Relaxed structures from a DFT study of a free-standing (-111) film of 5 cation layers cut from monoclinic (P21/c) HfO2; with 2 H2O taken up on each face per 44 Å² cell

They can include metastable forms, forms that only their symmetry keeps from distorting, and reference structures, such as a clean host or a free molecule. Many lattices were held, and may come from another functional. Learned potentials proposed many of the starting structures, and made any amorphous part.

A film (8 H, 20 Hf and 44 O atoms), relaxed in r2SCAN+rVV10:
72
Lattice="6.6928 0 0 3.2212 6.5086 0 0 0 31.7" pbc="T T F"
H 1.536 0.773 7.005
H 4.998 0.172 7.158
H 3.784 1.166 7.206
O 4.794 1.114 7.252
O 2.196 1.211 7.551
H 1.701 3.401 7.782
O 8.446 4.266 8.223
O 5.514 3.563 8.772
O 0.157 0.031 8.937
Hf 3.604 4.447 9.324
Hf 5.349 1.535 9.416
O 3.403 2.415 9.476
Hf 2.054 0.859 9.601
O 7.205 6.432 9.563
Hf 7.009 4.445 9.899
O 7.3 2.275 10.195
O 5.102 5.379 10.48
O 2.28 4.578 10.804
O 5.15 1.79 11.446
O 2.334 1.105 11.832
O 6.821 4.195 12.025
Hf 7.065 1.997 12.34
Hf 5.331 5.613 12.627
O 3.402 6.486 12.554
Hf 8.793 4.923 12.81
O 4.039 4.029 12.861
Hf 3.847 2.013 13.029
O 7.299 6.332 13.367
O 1.867 2.928 13.57
O 5.774 2.158 13.926
O 5.137 5.966 14.625
O 9.044 5.188 14.99
O 3.61 1.786 15.176
Hf 7.069 6.105 15.503
O 6.878 4.081 15.66
Hf 2.115 3.185 15.772
Hf 5.579 2.523 15.929
O 0.816 1.627 16.041
Hf 3.846 6.111 16.198
O 4.084 3.922 16.525
O 5.343 0.519 16.711
O 5.778 6.251 17.076
O 1.92 3.548 17.775
O 5.827 2.779 18.131
O 3.616 5.884 18.334
Hf 3.846 3.695 18.672
O 3.655 1.678 18.84
Hf 5.594 0.784 18.891
Hf 2.363 0.094 19.074
O 7.512 5.73 19.146
Hf 7.322 3.711 19.361
O 0.873 1.512 19.676
O 5.36 4.602 19.869
O 2.544 3.918 20.254
O 5.413 1.128 20.897
O 2.591 0.328 21.221
O 7.086 3.432 21.506
Hf 0.684 1.262 21.802
Hf 5.639 4.848 22.099
O 3.709 5.784 22.14
O 4.289 3.292 22.223
Hf 2.343 4.173 22.284
Hf 4.089 1.26 22.377
O 7.536 5.676 22.765
O 2.179 2.144 22.929
O 5.94 1.443 23.477
H 5.991 2.309 23.918
O 5.5 4.49 24.149
O 2.901 4.591 24.45
H 3.911 4.537 24.494
H 9.392 5.533 24.545
H 6.159 4.927 24.695

A film (8 H, 20 Hf and 44 O atoms), relaxed in r2SCAN+rVV10:
72
Lattice="6.6928 0 0 3.2212 6.5086 0 0 0 31.7" pbc="T T F"
H 1.536 0.742 6.981
H 4.999 0.155 7.14
H 3.779 1.143 7.184
O 4.79 1.096 7.232
O 2.194 1.18 7.527
H 1.69 3.396 7.759
O 8.438 4.259 8.204
O 5.507 3.552 8.753
O 0.149 0.018 8.919
Hf 3.597 4.435 9.305
Hf 5.343 1.523 9.394
O 3.395 2.402 9.449
Hf 2.048 0.845 9.579
O 7.2 6.42 9.551
Hf 7.001 4.434 9.882
O 7.295 2.263 10.171
O 5.095 5.366 10.462
O 2.275 4.559 10.786
O 5.142 1.784 11.422
O 2.327 1.094 11.81
O 6.813 4.185 12.006
Hf 7.06 1.986 12.313
O 3.395 6.476 12.527
Hf 5.323 5.603 12.612
Hf 8.785 4.917 12.79
O 4.033 4.02 12.852
Hf 3.84 2.001 13.004
O 7.29 6.323 13.347
O 1.86 2.918 13.543
O 5.769 2.141 13.898
O 5.129 5.968 14.609
O 9.036 5.186 14.968
O 3.604 1.776 15.151
Hf 7.06 6.099 15.488
O 6.869 4.073 15.63
Hf 2.109 3.18 15.736
Hf 5.576 2.506 15.894
O 0.811 1.622 16.011
Hf 3.832 6.112 16.183
O 4.087 3.918 16.481
O 5.334 0.515 16.694
O 5.77 6.241 17.069
O 1.922 3.545 17.733
O 5.82 2.775 18.101
O 3.602 5.877 18.312
Hf 3.864 3.692 18.603
O 3.658 1.675 18.816
Hf 5.58 0.778 18.914
Hf 2.36 0.097 19.066
O 7.509 5.719 19.143
Hf 7.297 3.699 19.305
O 0.874 1.504 19.636
O 5.339 4.611 19.84
O 2.559 3.893 20.179
O 5.414 1.124 20.918
O 2.604 0.358 21.254
O 7.066 3.418 21.403
Hf 0.681 1.271 21.775
Hf 2.371 4.193 22.113
Hf 5.685 4.855 22.082
O 3.736 5.765 22.147
O 4.327 3.309 22.361
Hf 4.09 1.261 22.496
O 7.638 5.611 22.604
O 2.134 2.261 22.889
O 6.043 1.442 23.438
H 6.143 2.209 24.012
O 5.7 4.918 24.163
O 3.464 0.719 24.579
H 4.87 4.719 24.604
H 6.348 6.253 24.556
H 2.673 1.257 24.719

A film (8 H, 20 Hf and 44 O atoms), relaxed in r2SCAN+rVV10:
72
Lattice="6.6928 0 0 3.2212 6.5086 0 0 0 32" pbc="T T F"
H 1.54 0.734 7.024
H 5.003 0.142 7.18
H 3.786 1.133 7.226
O 4.796 1.084 7.273
O 2.2 1.173 7.569
H 1.701 3.38 7.802
O 8.447 4.244 8.244
O 5.515 3.54 8.794
O 0.158 0.005 8.96
Hf 3.606 4.423 9.346
Hf 5.351 1.51 9.435
O 3.404 2.39 9.49
Hf 2.056 0.833 9.621
O 7.209 6.407 9.591
Hf 7.01 4.421 9.922
O 7.303 2.251 10.211
O 5.103 5.354 10.503
O 2.284 4.546 10.827
O 5.15 1.775 11.463
O 2.336 1.084 11.851
O 6.821 4.173 12.047
Hf 7.069 1.975 12.354
O 3.403 6.464 12.562
Hf 5.332 5.592 12.652
Hf 8.793 4.906 12.83
O 4.043 4.009 12.898
Hf 3.849 1.99 13.045
O 7.299 6.312 13.385
O 1.869 2.908 13.584
O 5.779 2.123 13.941
O 5.136 5.969 14.647
O 9.044 5.18 15.007
O 3.612 1.766 15.193
Hf 7.069 6.091 15.528
O 6.876 4.063 15.656
Hf 2.117 3.173 15.775
Hf 5.584 2.498 15.935
O 0.822 1.615 16.065
Hf 3.84 6.104 16.223
O 4.093 3.911 16.516
O 5.344 0.507 16.736
O 5.78 6.214 17.109
O 1.925 3.564 17.767
O 5.827 2.779 18.138
O 3.609 5.876 18.355
Hf 3.871 3.692 18.638
O 3.661 1.669 18.816
Hf 5.583 0.781 18.956
Hf 2.367 0.098 19.1
O 7.524 5.722 19.207
Hf 7.303 3.699 19.343
O 0.878 1.508 19.663
O 5.348 4.612 19.879
O 2.57 3.847 20.217
O 5.401 1.193 20.953
O 2.629 0.373 21.272
O 7.071 3.436 21.451
Hf 0.694 1.283 21.793
O 3.709 5.776 22.048
Hf 2.375 4.196 22.143
Hf 5.687 4.9 22.106
Hf 4.087 1.304 22.54
O 4.356 3.356 22.483
O 7.647 5.609 22.663
O 2.163 2.248 22.889
O 6.086 1.413 23.484
H 6.219 2.182 24.049
O 5.518 5.385 24.134
H 4.625 5.382 24.489
H 3.102 0.012 24.604
O 3.745 0.833 24.687
H 4.586 0.461 24.976
